Relaxed structures from a DFT study of one Li atom on free-standing monolayer 1H-MoS2 with one S vacancy in the upper face, at 4% biaxial tension

They can include metastable forms and reference structures, such as a clean host or a free molecule. Learned potentials proposed many of the starting structures, and made any amorphous part.

A slab (LiMo27S53, net moment 1 μB), relaxed in r2SCAN+rVV10:
81
Lattice="14.8468 8.5718 0 -14.8468 8.5718 0 0 0 17" pbc="T T F"
S -11.51 8.557 6.54
S 11.508 8.557 6.541
S -0.001 0.003 6.59
S -4.953 2.86 6.607
S -1.656 2.887 6.571
S 1.654 2.887 6.571
S 4.95 2.86 6.607
S -6.594 5.713 6.611
S -3.302 5.714 6.617
S -0.001 5.725 6.613
S 3.3 5.714 6.617
S 6.592 5.713 6.611
S -8.235 8.568 6.602
S -4.942 8.572 6.619
S -1.648 8.576 6.624
S 1.646 8.576 6.624
S 4.939 8.572 6.619
S 8.233 8.568 6.602
S -6.597 11.425 6.611
S -3.29 11.431 6.619
S -0.001 11.432 6.626
S 3.288 11.431 6.619
S 6.594 11.425 6.611
S -4.953 14.277 6.601
S -1.626 14.284 6.586
S 1.623 14.284 6.585
S 4.951 14.277 6.601
Mo -13.15 9.511 8.014
Mo 13.148 9.512 8.013
Mo -3.302 3.803 8.127
Mo -0.001 3.805 8.11
Mo 3.3 3.803 8.127
Mo -8.249 6.666 8.122
Mo -4.948 6.665 8.136
Mo -1.651 6.667 8.136
Mo 1.649 6.667 8.136
Mo 4.946 6.665 8.136
Mo 8.247 6.666 8.122
Mo -9.895 9.515 8.108
Mo -6.597 9.522 8.131
Mo -3.297 9.529 8.14
Mo -0.001 9.529 8.145
Mo 3.295 9.529 8.14
Mo 6.595 9.522 8.131
Mo 9.893 9.515 8.108
Mo -8.248 12.379 8.127
Mo -4.947 12.381 8.128
Mo -1.643 12.395 8.137
Mo 1.641 12.395 8.137
Mo 4.945 12.38 8.128
Mo 8.245 12.379 8.127
Mo -3.285 15.243 8.097
Mo 3.282 15.243 8.096
Mo -0.001 15.267 8.097
S -1.625 2.787 9.614
S 1.623 2.786 9.614
S -6.605 5.712 9.646
S -0.001 5.701 9.642
S 6.603 5.712 9.646
S 9.913 5.722 9.629
S -11.592 8.561 9.602
S -8.256 8.568 9.64
S 8.254 8.568 9.64
S 11.59 8.562 9.602
S -9.898 11.415 9.636
S -6.598 11.429 9.647
S 6.596 11.429 9.647
S 9.896 11.415 9.636
S 4.932 14.294 9.628
S -1.63 14.352 9.626
S 1.628 14.352 9.626
S -3.299 5.705 9.651
S 3.296 5.705 9.651
S -4.95 8.572 9.654
S -1.652 8.571 9.659
S 1.649 8.571 9.659
S 4.948 8.572 9.654
S -3.298 11.442 9.653
S -0.001 11.441 9.66
S 3.296 11.442 9.653
Li -0.002 1.007 10.46

A slab (LiMo27S53, net moment 1 μB), relaxed in r2SCAN+rVV10:
81
Lattice="14.8468 8.5718 0 -14.8468 8.5718 0 0 0 17" pbc="T T F"
S -1.647 2.9 6.538
S 1.692 14.263 6.538
S 1.674 2.839 6.582
S -4.943 2.86 6.604
S -9.878 5.719 6.598
S -6.587 5.721 6.608
S -3.293 5.731 6.598
S 0.016 5.725 6.598
S 3.312 5.707 6.615
S 6.605 5.712 6.62
S -14.84 8.572 6.587
S -11.548 8.597 6.582
S -8.245 8.582 6.615
S -4.944 8.581 6.616
S -1.642 8.579 6.608
S 1.664 8.574 6.608
S 4.963 8.567 6.616
S 8.258 8.576 6.613
S 11.529 8.565 6.568
S -9.891 11.43 6.622
S -6.594 11.431 6.62
S -3.289 11.431 6.613
S 0.008 11.428 6.604
S 3.32 11.421 6.599
S 6.612 11.428 6.608
S -4.949 14.283 6.61
S -1.663 14.27 6.567
Mo -1.653 1.003 8.011
Mo 0.045 15.206 8.01
Mo -6.587 3.815 8.124
Mo -3.284 3.82 8.105
Mo 0.014 3.797 8.093
Mo 3.301 3.799 8.134
Mo -11.549 6.681 8.093
Mo -8.239 6.672 8.124
Mo -4.938 6.673 8.127
Mo -1.639 6.67 8.119
Mo 1.661 6.668 8.124
Mo 4.956 6.664 8.137
Mo 8.258 6.669 8.133
Mo -13.212 9.513 8.094
Mo -9.904 9.527 8.134
Mo -6.595 9.527 8.137
Mo -3.289 9.53 8.132
Mo 0.013 9.527 8.124
Mo 3.312 9.526 8.127
Mo 6.611 9.526 8.133
Mo 9.913 9.532 8.124
Mo -8.243 12.382 8.141
Mo -4.939 12.384 8.133
Mo -1.633 12.386 8.123
Mo 1.669 12.385 8.105
Mo 4.96 12.384 8.119
Mo -3.286 15.244 8.106
S -1.609 2.827 9.599
S 1.613 2.809 9.623
S -4.928 2.867 9.633
S -9.902 5.727 9.625
S -6.589 5.719 9.643
S -3.283 5.713 9.637
S 0.011 5.7 9.625
S 3.299 5.709 9.65
S -11.605 8.56 9.623
S -8.251 8.57 9.65
S -1.635 8.571 9.643
S 1.66 8.573 9.643
S 8.267 8.577 9.647
S 11.632 8.587 9.61
S -3.282 11.438 9.647
S 0.021 11.438 9.632
S 3.309 11.439 9.637
S 6.608 11.437 9.643
S -4.928 14.295 9.639
S -1.592 14.347 9.61
S 1.647 14.332 9.599
S 6.608 5.718 9.656
S -4.939 8.574 9.65
S 4.959 8.574 9.65
S -9.898 11.426 9.656
S -6.588 11.431 9.656
Li -0.859 16.642 10.462

A slab (LiMo27S53, net moment 1 μB), relaxed in r2SCAN+rVV10:
81
Lattice="14.8468 8.5718 0 -14.8468 8.5718 0 0 0 17" pbc="T T F"
S -1.669 2.91 6.504
S 1.662 2.87 6.527
S -11.548 8.584 6.517
S 11.533 8.57 6.515
S 14.838 8.568 6.55
S -1.665 14.278 6.517
S 1.668 14.262 6.5
S -4.951 2.872 6.558
S 4.944 2.868 6.571
S -9.893 5.719 6.551
S -6.601 5.727 6.561
S -3.311 5.737 6.557
S 0.002 5.737 6.55
S 3.307 5.716 6.568
S 6.598 5.72 6.57
S 9.894 5.718 6.56
S -8.256 8.585 6.562
S -4.958 8.587 6.566
S -1.654 8.586 6.559
S 1.656 8.58 6.56
S 4.957 8.573 6.567
S 8.252 8.578 6.561
S -6.606 11.438 6.568
S -3.305 11.436 6.558
S 0.002 11.432 6.554
S 3.31 11.425 6.553
S 6.604 11.432 6.561
Mo -1.657 1.018 7.975
Mo 1.635 0.959 8.011
Mo -0.001 3.813 8.045
Mo -11.564 6.679 8.049
Mo 0.035 15.202 7.985
Mo -6.599 3.82 8.078
Mo -3.304 3.831 8.072
Mo 3.296 3.81 8.088
Mo 6.595 3.816 8.09
Mo -8.253 6.677 8.075
Mo -4.955 6.682 8.082
Mo -1.654 6.68 8.073
Mo 1.653 6.675 8.077
Mo 4.951 6.671 8.089
Mo 8.253 6.674 8.082
Mo 11.561 6.676 8.061
Mo -9.916 9.53 8.075
Mo -6.609 9.534 8.085
Mo -3.303 9.537 8.081
Mo 0.002 9.533 8.075
Mo 3.305 9.53 8.08
Mo 6.607 9.53 8.083
Mo 9.91 9.535 8.067
Mo -4.951 12.39 8.08
Mo -1.647 12.392 8.066
Mo 1.66 12.388 8.064
Mo 4.95 12.386 8.073
S 11.626 8.593 9.548
S -1.624 2.849 9.572
S 1.602 2.815 9.582
S -4.946 2.865 9.587
S 4.943 2.856 9.602
S -9.914 5.729 9.578
S -6.605 5.726 9.597
S -3.302 5.731 9.594
S -0.001 5.714 9.577
S 3.294 5.719 9.602
S 6.604 5.723 9.606
S 9.913 5.729 9.59
S -11.623 8.568 9.563
S -8.267 8.577 9.597
S -4.955 8.586 9.601
S -1.649 8.583 9.594
S 1.651 8.58 9.595
S 4.955 8.58 9.602
S 8.267 8.581 9.596
S -6.599 11.438 9.604
S -3.294 11.446 9.595
S 0.005 11.445 9.584
S 3.301 11.44 9.592
S 6.6 11.439 9.596
S -1.605 14.336 9.553
S 1.64 14.327 9.564
Li -0.064 1.152 10.5

A slab (LiMo27S53, net moment 1 μB), relaxed in r2SCAN+rVV10:
81
Lattice="14.8468 8.5718 0 -14.8468 8.5718 0 0 0 17" pbc="T T F"
Li 13.238 9.49 6.244
S -4.96 2.865 7.704
S -1.658 2.909 7.657
S 1.67 2.876 7.665
S -9.893 5.713 7.708
S -6.601 5.719 7.711
S -3.308 5.734 7.707
S 0.009 5.731 7.708
S 3.308 5.723 7.71
S 6.597 5.711 7.719
S 11.511 8.549 7.67
S -11.526 8.575 7.67
S -8.246 8.571 7.713
S -4.955 8.574 7.717
S -1.651 8.574 7.712
S 1.656 8.576 7.712
S 4.951 8.569 7.718
S 8.235 8.568 7.712
S -9.894 11.429 7.715
S -6.606 11.422 7.718
S -3.31 11.415 7.709
S 0.004 11.419 7.708
S 3.31 11.418 7.707
S 6.597 11.427 7.712
S 1.678 14.247 7.655
S -4.961 14.269 7.714
S -1.676 14.252 7.664
S 0.005 17.131 7.755
Mo 0.023 15.159 9.133
Mo -1.689 1.011 9.159
Mo 1.686 0.976 9.161
Mo -6.601 3.812 9.224
Mo -3.305 3.823 9.212
Mo 0.014 3.805 9.203
Mo 3.297 3.813 9.22
Mo -11.56 6.673 9.208
Mo -8.249 6.668 9.229
Mo -4.953 6.67 9.232
Mo -1.65 6.669 9.226
Mo 1.657 6.673 9.228
Mo 4.95 6.665 9.236
Mo 8.247 6.663 9.232
Mo -9.903 9.519 9.225
Mo -6.605 9.521 9.237
Mo -3.302 9.522 9.233
Mo 0.003 9.522 9.228
Mo 3.303 9.524 9.234
Mo 6.599 9.524 9.234
Mo 9.891 9.529 9.214
Mo -8.251 12.378 9.236
Mo -4.955 12.372 9.231
Mo -1.654 12.374 9.214
Mo 1.662 12.378 9.217
Mo 4.95 12.379 9.227
Mo -3.295 15.222 9.212
S -1.623 2.847 10.716
S 1.626 2.822 10.719
S -4.943 2.858 10.734
S 4.938 2.852 10.744
S -9.911 5.721 10.734
S -6.602 5.713 10.748
S -3.299 5.713 10.744
S 0.006 5.706 10.733
S 3.296 5.71 10.749
S -11.601 8.566 10.723
S -1.647 8.57 10.748
S 8.256 8.573 10.747
S 11.589 8.574 10.704
S -3.297 11.429 10.747
S 0.002 11.435 10.735
S 3.301 11.433 10.748
S 6.6 11.433 10.748
S -4.941 14.282 10.742
S -1.617 14.31 10.706
S 1.638 14.317 10.718
S 6.6 5.712 10.755
S -8.26 8.567 10.751
S -4.952 8.571 10.754
S 1.651 8.574 10.75
S 4.952 8.572 10.754
S -6.603 11.425 10.756

A slab (LiMo27S53, net moment 1 μB), relaxed in r2SCAN+rVV10:
81
Lattice="14.8468 8.5718 0 -14.8468 8.5718 0 0 0 17" pbc="T T F"
Li 13.251 7.651 6.254
S -1.663 2.908 7.644
S 11.5 8.567 7.644
S -1.678 14.25 7.644
S 1.687 14.25 7.643
S 0.015 0.01 7.735
S -4.96 2.874 7.696
S 1.669 2.883 7.656
S 4.952 2.86 7.707
S -9.887 5.713 7.699
S -6.597 5.719 7.704
S -3.304 5.73 7.699
S 0.004 5.726 7.7
S 3.303 5.722 7.704
S 6.59 5.712 7.71
S 9.877 5.703 7.701
S -11.516 8.577 7.656
S -8.241 8.572 7.704
S -4.954 8.57 7.709
S -1.651 8.57 7.702
S 1.654 8.571 7.704
S 4.945 8.569 7.709
S 8.223 8.57 7.698
S -6.606 11.424 7.71
S -3.314 11.41 7.697
S 0.009 11.412 7.695
S 3.31 11.418 7.699
S 6.596 11.429 7.703
Mo -1.69 1.024 9.123
Mo 1.693 0.978 9.144
Mo 0.043 15.17 9.122
Mo -6.601 3.814 9.218
Mo -3.296 3.822 9.207
Mo 0.003 3.801 9.196
Mo 3.295 3.813 9.214
Mo 6.596 3.808 9.228
Mo -11.553 6.675 9.196
Mo -8.245 6.669 9.221
Mo -4.949 6.668 9.226
Mo -1.651 6.669 9.218
Mo 1.652 6.67 9.221
Mo 4.945 6.666 9.229
Mo 8.24 6.667 9.221
Mo 11.538 6.662 9.197
Mo -9.898 9.52 9.214
Mo -6.602 9.522 9.229
Mo -3.301 9.521 9.223
Mo 0.002 9.521 9.217
Mo 3.3 9.524 9.226
Mo 6.594 9.525 9.223
Mo 9.882 9.531 9.195
Mo -4.954 12.376 9.22
Mo -1.653 12.366 9.194
Mo 1.662 12.379 9.207
Mo 4.95 12.38 9.219
S -1.623 2.835 10.708
S 1.623 2.816 10.71
S -4.945 2.854 10.723
S 4.939 2.852 10.737
S -9.908 5.723 10.726
S -6.6 5.713 10.742
S -3.296 5.712 10.739
S 0.001 5.702 10.726
S 3.292 5.71 10.743
S 6.596 5.715 10.746
S 9.903 5.718 10.729
S -11.597 8.569 10.71
S -8.256 8.569 10.743
S -4.949 8.571 10.746
S -1.647 8.57 10.739
S 1.647 8.572 10.742
S 4.948 8.573 10.746
S 8.253 8.578 10.734
S 11.588 8.587 10.677
S -6.6 11.428 10.746
S -3.292 11.431 10.733
S -0.002 11.436 10.722
S 3.298 11.434 10.739
S 6.598 11.433 10.74
S -1.616 14.316 10.676
S 1.644 14.322 10.708

A slab (LiMo27S53, net moment 1 μB), relaxed in r2SCAN+rVV10:
81
Lattice="14.8468 8.5718 0 -14.8468 8.5718 0 0 0 17" pbc="T T F"
Li -0.008 1.816 6.254
S -1.675 2.913 7.631
S 1.67 2.882 7.648
S 1.683 14.239 7.642
S -9.89 5.708 7.697
S -6.603 5.721 7.7
S -3.314 5.746 7.692
S 0.001 5.737 7.696
S 3.31 5.732 7.698
S 6.6 5.714 7.707
S -11.525 8.568 7.657
S -8.246 8.574 7.703
S -4.957 8.582 7.708
S -1.655 8.581 7.704
S 1.655 8.577 7.703
S 4.955 8.572 7.708
S 8.24 8.568 7.701
S 11.508 8.553 7.656
S -9.886 11.43 7.702
S -6.602 11.428 7.708
S -3.31 11.423 7.702
S 0.001 11.42 7.699
S 3.313 11.414 7.697
S 6.599 11.425 7.702
S 9.881 11.434 7.693
S -4.959 14.278 7.704
S -1.68 14.254 7.657
S -0.009 17.113 7.738
Mo -1.708 1.003 9.121
Mo 0.031 15.153 9.118
Mo -6.602 3.814 9.215
Mo -3.31 3.832 9.191
Mo 0 3.814 9.192
Mo 3.306 3.818 9.2
Mo 6.597 3.81 9.224
Mo -8.25 6.669 9.218
Mo -4.956 6.676 9.22
Mo -1.656 6.675 9.215
Mo 1.654 6.673 9.217
Mo 4.951 6.668 9.224
Mo 8.247 6.665 9.222
Mo -13.159 9.53 9.15
Mo -9.904 9.52 9.213
Mo -6.607 9.526 9.228
Mo -3.304 9.528 9.225
Mo 0.001 9.524 9.22
Mo 3.304 9.523 9.224
Mo 6.602 9.524 9.225
Mo 9.896 9.523 9.207
Mo -4.954 12.379 9.224
Mo -1.655 12.378 9.208
Mo 1.664 12.375 9.206
Mo 4.952 12.376 9.217
Mo -3.298 15.236 9.205
Mo 3.29 15.24 9.195
S -1.635 2.841 10.688
S 1.624 2.821 10.693
S -4.94 2.862 10.72
S 4.936 2.857 10.731
S -6.603 5.716 10.738
S -3.304 5.716 10.731
S -0.001 5.708 10.722
S 3.298 5.708 10.735
S 6.599 5.714 10.744
S 9.905 5.717 10.734
S -11.602 8.56 10.712
S -8.262 8.57 10.741
S -4.955 8.576 10.744
S -1.65 8.574 10.74
S 1.651 8.572 10.74
S 4.954 8.571 10.744
S 8.258 8.573 10.738
S 11.595 8.581 10.697
S -6.604 11.43 10.746
S -3.298 11.435 10.74
S 0.003 11.436 10.727
S 3.302 11.43 10.738
S 6.602 11.432 10.739
S -1.614 14.318 10.696
S 1.641 14.312 10.707
S 4.937 14.291 10.724

A slab (LiMo27S53, net moment 1 μB), relaxed in r2SCAN+rVV10:
81
Lattice="14.8468 8.5718 0 -14.8468 8.5718 0 0 0 17" pbc="T T F"
S -1.723 2.988 6.738
S 11.384 8.535 6.746
S 1.707 2.952 6.756
S -6.603 5.721 6.824
S -0.002 5.724 6.825
S 3.315 5.748 6.818
S 6.592 5.715 6.826
S -3.329 5.766 6.811
S -11.41 8.541 6.764
S -8.19 8.565 6.814
S -4.945 8.578 6.828
S -1.652 8.571 6.827
S 1.644 8.567 6.828
S 4.933 8.568 6.829
S 8.174 8.56 6.809
S -9.864 11.443 6.834
S -6.592 11.43 6.829
S -3.318 11.402 6.826
S -0.001 11.405 6.847
S 3.313 11.396 6.825
S 6.581 11.426 6.826
S 9.848 11.449 6.824
S -1.692 14.221 6.801
S 1.695 14.214 6.801
S -4.964 14.274 6.837
S 4.959 14.273 6.837
S -0.028 0.055 7.836
Mo -12.89 9.673 8.234
Mo 12.853 9.707 8.182
Mo -0.005 3.808 8.315
Mo 6.615 3.819 8.348
Mo -3.34 3.884 8.328
Mo 3.321 3.866 8.338
Mo -11.537 6.662 8.339
Mo -8.23 6.671 8.344
Mo -4.959 6.683 8.349
Mo -1.666 6.674 8.34
Mo 1.656 6.67 8.343
Mo 8.222 6.67 8.344
Mo 11.534 6.665 8.336
Mo -9.815 9.508 8.336
Mo 6.57 9.521 8.349
Mo 9.798 9.51 8.324
Mo 4.947 12.361 8.349
Mo 8.221 12.392 8.342
Mo 0.008 14.943 8.34
Mo 4.948 6.674 8.352
Mo -6.581 9.526 8.351
Mo -3.303 9.515 8.353
Mo -0.003 9.504 8.351
Mo 3.295 9.509 8.354
Mo -1.691 12.341 8.354
Mo 1.69 12.335 8.356
Mo -4.954 12.365 8.35
S -1.696 2.875 9.846
S -9.892 5.712 9.849
S -0.006 5.696 9.835
S 9.89 5.717 9.848
S 11.488 8.597 9.837
S -9.876 11.436 9.847
S 9.865 11.439 9.838
S 1.673 2.863 9.863
S -6.604 5.717 9.869
S -3.317 5.746 9.87
S 3.304 5.737 9.873
S 6.597 5.716 9.872
S -11.489 8.581 9.857
S -8.207 8.565 9.875
S -4.947 8.574 9.875
S -1.651 8.56 9.871
S 1.642 8.557 9.873
S 4.938 8.568 9.875
S 8.2 8.565 9.871
S -6.595 11.432 9.874
S -3.319 11.403 9.879
S -0.003 11.406 9.86
S 3.317 11.397 9.88
S 6.588 11.428 9.87
S -1.678 14.244 9.891
S 1.683 14.238 9.895
Li -0.08 0.971 10.262

A slab (LiMo27S53, net moment 1 μB), relaxed in r2SCAN+rVV10:
81
Lattice="14.8468 8.5718 0 -14.8468 8.5718 0 0 0 17" pbc="T T F"
Li -0.015 1.021 6.543
S -3.314 5.704 7.347
S 3.282 5.704 7.347
S -4.965 8.571 7.344
S -1.666 8.571 7.338
S 1.635 8.571 7.338
S 4.934 8.571 7.344
S -3.313 11.441 7.345
S -0.016 11.44 7.339
S 3.281 11.441 7.344
S -1.641 2.787 7.383
S 1.609 2.787 7.383
S -6.62 5.711 7.351
S -0.016 5.701 7.354
S 6.588 5.711 7.352
S 9.898 5.721 7.37
S -11.607 8.56 7.396
S -8.271 8.568 7.358
S 8.24 8.567 7.358
S 11.575 8.561 7.397
S -9.913 11.415 7.362
S -6.613 11.428 7.351
S 6.581 11.428 7.351
S 9.881 11.414 7.362
S 4.917 14.293 7.369
S -1.645 14.351 7.373
S 1.613 14.351 7.372
Mo -3.317 3.802 8.87
Mo -0.016 3.804 8.886
Mo 3.286 3.802 8.87
Mo 6.585 3.806 8.871
Mo -8.264 6.665 8.876
Mo -4.963 6.664 8.862
Mo -1.666 6.666 8.861
Mo 1.634 6.666 8.861
Mo 4.931 6.664 8.862
Mo 8.232 6.665 8.876
Mo 11.548 6.67 8.902
Mo -9.91 9.515 8.89
Mo -6.612 9.521 8.867
Mo -3.312 9.528 8.857
Mo -0.016 9.528 8.853
Mo 3.28 9.528 8.857
Mo 6.581 9.521 8.867
Mo 9.878 9.515 8.89
Mo -4.962 12.38 8.871
Mo -1.658 12.394 8.861
Mo 1.626 12.394 8.861
Mo 4.93 12.38 8.87
Mo 8.23 12.378 8.87
Mo 3.267 15.242 8.901
Mo -0.016 15.266 8.902
Mo -13.166 9.511 8.983
Mo 13.134 9.512 8.984
S -1.671 2.887 10.426
S 1.639 2.886 10.426
S 4.936 2.86 10.391
S -6.609 5.713 10.386
S -3.317 5.714 10.381
S -0.016 5.725 10.384
S 3.285 5.714 10.381
S 6.577 5.713 10.386
S 9.879 5.704 10.398
S -8.25 8.567 10.396
S -4.957 8.571 10.379
S -1.663 8.576 10.374
S 1.631 8.576 10.373
S 4.925 8.571 10.378
S 8.218 8.567 10.396
S 14.831 8.575 10.408
S -6.612 11.425 10.387
S -3.305 11.43 10.379
S -0.016 11.431 10.372
S 3.274 11.43 10.379
S 6.58 11.424 10.387
S 9.879 11.432 10.39
S -1.641 14.283 10.414
S 1.609 14.283 10.413
S 4.936 14.276 10.397
S -11.526 8.556 10.457
S 11.494 8.557 10.457
